Relaxed structures from a DFT study of Al(CH3CH(CH2)CH3) adsorbed on Al-terminated Al3Ti(110)

They can include metastable forms and reference structures, such as a clean host or a free molecule. Learned potentials proposed many of the starting structures, and made any amorphous part.

A slab (Al67C4H9Ti18), relaxed in rev-vdW-DF2 with the first 48 atoms held:
98
Lattice="10.842 0 0 -2.7105 12.9145 0 0 0 27.5" pbc="T T F"
Al 1.355 2.152 6
Al 4.066 2.152 6
Al 6.776 2.152 6
Al 9.487 2.152 6
Al -1.355 6.457 6
Al 1.355 6.457 6
Al 4.066 6.457 6
Al 6.776 6.457 6
Al -1.355 10.762 6
Al 1.355 10.762 6
Al 4.066 10.762 6
Al 6.776 10.762 6
Al 0 0 7.355
Ti 2.711 0 7.355
Al 5.421 0 7.355
Ti 8.132 0 7.355
Ti 0 4.305 7.355
Al 2.71 4.305 7.355
Ti 5.421 4.305 7.355
Al 8.132 4.305 7.355
Al 0 8.61 7.355
Ti 2.711 8.61 7.355
Al 5.421 8.61 7.355
Ti 8.131 8.61 7.355
Al 1.355 2.152 8.71
Al 4.066 2.152 8.71
Al 6.776 2.152 8.71
Al 9.487 2.152 8.71
Al -1.355 6.457 8.71
Al 1.355 6.457 8.71
Al 4.066 6.457 8.71
Al 6.776 6.457 8.71
Al -1.355 10.762 8.71
Al 1.355 10.762 8.71
Al 4.066 10.762 8.71
Al 6.776 10.762 8.71
Ti 0 0 10.066
Al 2.711 0 10.066
Ti 5.421 0 10.066
Al 8.132 0 10.066
Al 0 4.305 10.066
Ti 2.71 4.305 10.066
Al 5.421 4.305 10.066
Ti 8.132 4.305 10.066
Ti 0 8.61 10.066
Al 2.711 8.61 10.066
Ti 5.421 8.61 10.066
Al 8.131 8.61 10.066
Al 1.354 2.149 11.394
Al 6.777 2.15 11.409
Al 9.488 2.148 11.407
Al 4.066 2.15 11.407
Al -1.353 6.46 11.405
Al 1.354 6.462 11.405
Al 4.065 6.46 11.409
Al 6.776 6.459 11.408
Al -1.355 10.762 11.408
Al 1.356 10.763 11.406
Al 4.066 10.762 11.408
Al 6.775 10.761 11.406
Ti 0.001 4.303 12.78
Ti 5.421 4.305 12.791
Ti 2.712 8.615 12.785
Ti 8.131 8.612 12.787
Ti 0.001 12.913 12.784
Ti 5.419 12.91 12.786
Al 2.731 4.309 12.913
Al 8.111 4.304 12.91
Al 0 8.616 12.966
Al 5.422 8.613 12.966
Al 2.71 12.91 12.965
Al 8.131 12.909 12.967
Al 1.393 2.113 14.023
Al 9.444 2.106 14.043
Al 1.397 6.506 14.041
Al 9.448 6.502 14.043
Al 4.076 2.157 14.059
Al 6.765 2.158 14.065
Al 6.766 6.449 14.063
Al 4.076 6.452 14.066
Al -1.355 10.763 14.062
Al 1.352 10.762 14.061
Al 4.066 10.762 14.063
Al 6.779 10.762 14.062
Al -0.003 4.313 15.354
H 2.642 3.901 16.585
H 1.076 1.833 16.86
C -0.033 4.403 17.342
H 0.012 5.478 17.598
C 2.466 4.119 17.657
H 9.813 4.054 17.674
H 2.581 5.205 17.796
C 0.939 2.127 17.918
C 1.078 3.641 18.088
H -0.056 1.774 18.231
H 3.263 3.615 18.226
H 1.698 1.586 18.503
H 0.971 3.861 19.168

A slab (Al67C4H9Ti18), relaxed in rev-vdW-DF2 with the first 48 atoms held:
98
Lattice="10.842 0 0 -2.7105 12.9145 0 0 0 27.5" pbc="T T F"
Al 1.355 2.152 6
Al 4.066 2.152 6
Al 6.776 2.152 6
Al 9.487 2.152 6
Al -1.355 6.457 6
Al 1.355 6.457 6
Al 4.066 6.457 6
Al 6.776 6.457 6
Al -1.355 10.762 6
Al 1.355 10.762 6
Al 4.066 10.762 6
Al 6.776 10.762 6
Al 0 0 7.355
Ti 2.711 0 7.355
Al 5.421 0 7.355
Ti 8.132 0 7.355
Ti 0 4.305 7.355
Al 2.71 4.305 7.355
Ti 5.421 4.305 7.355
Al 8.132 4.305 7.355
Al 0 8.61 7.355
Ti 2.711 8.61 7.355
Al 5.421 8.61 7.355
Ti 8.131 8.61 7.355
Al 1.355 2.152 8.71
Al 4.066 2.152 8.71
Al 6.776 2.152 8.71
Al 9.487 2.152 8.71
Al -1.355 6.457 8.71
Al 1.355 6.457 8.71
Al 4.066 6.457 8.71
Al 6.776 6.457 8.71
Al -1.355 10.762 8.71
Al 1.355 10.762 8.71
Al 4.066 10.762 8.71
Al 6.776 10.762 8.71
Ti 0 0 10.066
Al 2.711 0 10.066
Ti 5.421 0 10.066
Al 8.132 0 10.066
Al 0 4.305 10.066
Ti 2.71 4.305 10.066
Al 5.421 4.305 10.066
Ti 8.132 4.305 10.066
Ti 0 8.61 10.066
Al 2.711 8.61 10.066
Ti 5.421 8.61 10.066
Al 8.131 8.61 10.066
Al 1.357 2.156 11.395
Al 4.064 2.157 11.407
Al 6.776 2.155 11.409
Al 9.487 2.155 11.407
Al -1.356 6.456 11.406
Al 1.355 6.457 11.408
Al 4.067 6.459 11.406
Al 6.776 6.457 11.408
Al -1.354 10.758 11.406
Al 1.353 10.759 11.405
Al 4.067 10.76 11.408
Al 6.777 10.759 11.409
Ti 2.71 0.002 12.78
Ti 8.132 0 12.791
Ti 0 4.307 12.784
Ti 5.423 4.31 12.785
Ti 2.712 8.607 12.787
Ti 8.13 8.605 12.786
Al 5.442 0.001 12.91
Al 8.111 12.911 12.913
Al 2.711 4.311 12.967
Al 8.133 4.309 12.965
Al 0 8.603 12.966
Al 5.42 8.606 12.966
Al 1.319 2.19 14.024
Al 4.109 2.201 14.042
Al -1.396 10.715 14.041
Al 1.395 10.716 14.042
Al 6.788 2.147 14.065
Al 9.477 2.147 14.059
Al -1.352 6.457 14.061
Al 1.355 6.456 14.062
Al 4.064 6.457 14.062
Al 6.777 6.457 14.063
Al 4.077 10.77 14.063
Al 6.767 10.767 14.066
Al 0.021 12.907 15.353
H 0.097 0.39 16.601
H 1.65 2.466 16.87
C 0.07 12.818 17.34
H 0.038 11.743 17.598
C 0.282 0.169 17.671
H 3.776 0.263 17.663
H 8.309 11.996 17.807
C 1.796 2.171 17.927
C 1.669 0.657 18.095
H 10.327 0.664 18.247
H 2.789 2.531 18.235
H 1.036 2.706 18.518
H 1.784 0.435 19.174

A slab (Al67C4H9Ti18), relaxed in rev-vdW-DF2 with the first 48 atoms held:
98
Lattice="10.842 0 0 -2.7105 12.9145 0 0 0 27.5" pbc="T T F"
Al 1.355 2.152 6
Al 4.066 2.152 6
Al 6.776 2.152 6
Al 9.487 2.152 6
Al -1.355 6.457 6
Al 1.355 6.457 6
Al 4.066 6.457 6
Al 6.776 6.457 6
Al -1.355 10.762 6
Al 1.355 10.762 6
Al 4.066 10.762 6
Al 6.776 10.762 6
Al 0 0 7.355
Ti 2.711 0 7.355
Al 5.421 0 7.355
Ti 8.132 0 7.355
Ti 0 4.305 7.355
Al 2.71 4.305 7.355
Ti 5.421 4.305 7.355
Al 8.132 4.305 7.355
Al 0 8.61 7.355
Ti 2.711 8.61 7.355
Al 5.421 8.61 7.355
Ti 8.131 8.61 7.355
Al 1.355 2.152 8.71
Al 4.066 2.152 8.71
Al 6.776 2.152 8.71
Al 9.487 2.152 8.71
Al -1.355 6.457 8.71
Al 1.355 6.457 8.71
Al 4.066 6.457 8.71
Al 6.776 6.457 8.71
Al -1.355 10.762 8.71
Al 1.355 10.762 8.71
Al 4.066 10.762 8.71
Al 6.776 10.762 8.71
Ti 0 0 10.066
Al 2.711 0 10.066
Ti 5.421 0 10.066
Al 8.132 0 10.066
Al 0 4.305 10.066
Ti 2.71 4.305 10.066
Al 5.421 4.305 10.066
Ti 8.132 4.305 10.066
Ti 0 8.61 10.066
Al 2.711 8.61 10.066
Ti 5.421 8.61 10.066
Al 8.131 8.61 10.066
Al 1.351 2.146 11.408
Al 9.493 2.146 11.41
Al 4.057 2.165 11.415
Al 6.785 2.167 11.413
Al 1.355 6.455 11.408
Al 4.065 6.457 11.402
Al 6.775 6.457 11.409
Al 9.485 6.456 11.414
Al -1.36 10.768 11.408
Al 1.35 10.753 11.414
Al 4.074 10.751 11.411
Al 6.782 10.767 11.408
Al 5.43 0.014 12.657
Ti -0.003 4.297 12.785
Ti 5.42 4.318 12.776
Ti 2.709 8.594 12.771
Ti 8.13 8.614 12.784
Ti 5.402 12.912 12.84
Ti 2.737 0.001 12.852
Al 0.002 -0.001 12.972
Al 2.703 4.331 12.951
Al 8.133 4.332 12.961
Al -0.007 8.575 12.959
Al 5.423 8.584 12.956
Al 1.351 2.172 14.06
Al 4.077 2.203 14.071
Al 6.759 2.19 14.07
Al 9.48 2.169 14.062
Al 1.346 6.454 14.068
Al 4.063 6.458 14.062
Al 6.782 6.458 14.069
Al 9.484 6.455 14.075
Al -1.358 10.737 14.057
Al 1.363 10.703 14.065
Al 4.047 10.721 14.065
Al 6.774 10.743 14.061
Al 2.636 12.88 15.202
H 3.457 10.352 16.947
H 0.954 10.968 17.019
C 5.505 0.218 17.187
H 6.522 0.625 17.333
H 4.806 1.04 17.425
C 3.583 10.83 17.935
H 4.613 11.215 17.992
C 1.129 11.404 18.02
C 2.554 11.944 18.131
H 0.382 12.199 18.168
H 3.467 10.043 18.695
H 0.941 10.613 18.761
H 2.681 12.329 19.163

A slab (Al67C4H9Ti18), relaxed in rev-vdW-DF2 with the first 48 atoms held:
98
Lattice="10.842 0 0 -2.7105 12.9145 0 0 0 27.5" pbc="T T F"
Al 1.355 2.152 6
Al 4.066 2.152 6
Al 6.776 2.152 6
Al 9.487 2.152 6
Al -1.355 6.457 6
Al 1.355 6.457 6
Al 4.066 6.457 6
Al 6.776 6.457 6
Al -1.355 10.762 6
Al 1.355 10.762 6
Al 4.066 10.762 6
Al 6.776 10.762 6
Al 0 0 7.355
Ti 2.711 0 7.355
Al 5.421 0 7.355
Ti 8.132 0 7.355
Ti 0 4.305 7.355
Al 2.71 4.305 7.355
Ti 5.421 4.305 7.355
Al 8.132 4.305 7.355
Al 0 8.61 7.355
Ti 2.711 8.61 7.355
Al 5.421 8.61 7.355
Ti 8.131 8.61 7.355
Al 1.355 2.152 8.71
Al 4.066 2.152 8.71
Al 6.776 2.152 8.71
Al 9.487 2.152 8.71
Al -1.355 6.457 8.71
Al 1.355 6.457 8.71
Al 4.066 6.457 8.71
Al 6.776 6.457 8.71
Al -1.355 10.762 8.71
Al 1.355 10.762 8.71
Al 4.066 10.762 8.71
Al 6.776 10.762 8.71
Ti 0 0 10.066
Al 2.711 0 10.066
Ti 5.421 0 10.066
Al 8.132 0 10.066
Al 0 4.305 10.066
Ti 2.71 4.305 10.066
Al 5.421 4.305 10.066
Ti 8.132 4.305 10.066
Ti 0 8.61 10.066
Al 2.711 8.61 10.066
Ti 5.421 8.61 10.066
Al 8.131 8.61 10.066
Al 1.354 2.149 11.401
Al 4.066 2.15 11.406
Al 6.777 2.15 11.409
Al 9.488 2.148 11.406
Al -1.353 6.46 11.407
Al 1.354 6.462 11.405
Al 4.065 6.46 11.408
Al 6.776 6.46 11.407
Al -1.355 10.762 11.407
Al 1.356 10.763 11.406
Al 4.066 10.762 11.408
Al 6.775 10.761 11.406
Ti 0.001 4.304 12.776
Ti 5.42 4.305 12.791
Ti 2.713 8.615 12.784
Ti 8.131 8.612 12.787
Ti 0.001 12.912 12.785
Ti 5.419 12.91 12.785
Al 2.73 4.306 12.913
Al 8.111 4.304 12.91
Al 0 8.616 12.964
Al 5.422 8.614 12.966
Al 2.71 12.911 12.966
Al 8.131 12.908 12.964
Al 1.391 2.108 14.036
Al 9.447 2.107 14.043
Al 1.399 6.51 14.041
Al 9.449 6.502 14.048
Al 4.076 2.158 14.06
Al 6.766 2.159 14.065
Al 6.766 6.449 14.063
Al 4.077 6.453 14.063
Al -1.355 10.762 14.061
Al 1.353 10.762 14.06
Al 4.066 10.763 14.063
Al 6.779 10.763 14.061
Al 0.013 4.321 15.349
H 2.735 4.214 16.393
C 0.091 4.201 17.325
H 1.3 2.406 17.361
C 2.617 4.097 17.486
H 9.99 3.734 17.666
C 1.302 3.403 17.847
H 3.487 3.528 17.849
H 0.102 5.219 17.759
H 2.659 5.104 17.933
C 1.208 3.179 19.36
H 0.281 2.65 19.627
H 2.058 2.586 19.73
H 1.21 4.145 19.891

A slab (Al67C4H9Ti18), relaxed in rev-vdW-DF2 with the first 48 atoms held:
98
Lattice="10.842 0 0 -2.7105 12.9145 0 0 0 27.5" pbc="T T F"
Al 1.355 2.152 6
Al 4.066 2.152 6
Al 6.776 2.152 6
Al 9.487 2.152 6
Al -1.355 6.457 6
Al 1.355 6.457 6
Al 4.066 6.457 6
Al 6.776 6.457 6
Al -1.355 10.762 6
Al 1.355 10.762 6
Al 4.066 10.762 6
Al 6.776 10.762 6
Al 0 0 7.355
Ti 2.711 0 7.355
Al 5.421 0 7.355
Ti 8.132 0 7.355
Ti 0 4.305 7.355
Al 2.71 4.305 7.355
Ti 5.421 4.305 7.355
Al 8.132 4.305 7.355
Al 0 8.61 7.355
Ti 2.711 8.61 7.355
Al 5.421 8.61 7.355
Ti 8.131 8.61 7.355
Al 1.355 2.152 8.71
Al 4.066 2.152 8.71
Al 6.776 2.152 8.71
Al 9.487 2.152 8.71
Al -1.355 6.457 8.71
Al 1.355 6.457 8.71
Al 4.066 6.457 8.71
Al 6.776 6.457 8.71
Al -1.355 10.762 8.71
Al 1.355 10.762 8.71
Al 4.066 10.762 8.71
Al 6.776 10.762 8.71
Ti 0 0 10.066
Al 2.711 0 10.066
Ti 5.421 0 10.066
Al 8.132 0 10.066
Al 0 4.305 10.066
Ti 2.71 4.305 10.066
Al 5.421 4.305 10.066
Ti 8.132 4.305 10.066
Ti 0 8.61 10.066
Al 2.711 8.61 10.066
Ti 5.421 8.61 10.066
Al 8.131 8.61 10.066
Al 1.354 2.149 11.394
Al 6.777 2.15 11.409
Al 9.488 2.148 11.408
Al 4.066 2.15 11.406
Al -1.353 6.46 11.405
Al 1.354 6.462 11.405
Al 4.066 6.46 11.409
Al 6.776 6.459 11.408
Al -1.355 10.762 11.408
Al 1.356 10.763 11.406
Al 4.066 10.762 11.408
Al 6.776 10.761 11.407
Ti 0.002 4.303 12.781
Ti 5.421 4.305 12.791
Ti 2.713 8.615 12.785
Ti 8.132 8.612 12.787
Ti 0.002 12.912 12.784
Ti 5.42 12.91 12.786
Al 2.732 4.308 12.914
Al 8.112 4.303 12.909
Al 0.001 8.616 12.966
Al 5.423 8.613 12.966
Al -2.71 12.908 12.967
Al 2.711 12.91 12.965
Al 1.395 2.11 14.023
Al 9.447 2.107 14.045
Al 1.399 6.508 14.04
Al 9.45 6.499 14.044
Al 4.078 2.157 14.058
Al 6.767 2.158 14.065
Al 6.767 6.449 14.063
Al 4.078 6.453 14.066
Al -1.354 10.763 14.062
Al 1.353 10.762 14.061
Al 4.067 10.762 14.063
Al 6.78 10.762 14.062
Al 0.021 4.309 15.356
H 2.699 3.994 16.553
H 1.217 1.875 16.87
C 0.011 4.402 17.344
C 2.526 4.224 17.622
H 0.011 5.478 17.596
H 9.879 4.008 17.69
H 2.594 5.317 17.741
C 1.087 2.175 17.927
C 1.165 3.694 18.079
H 3.351 3.767 18.19
H 0.114 1.783 18.262
H 1.878 1.672 18.504
H 1.065 3.921 19.159
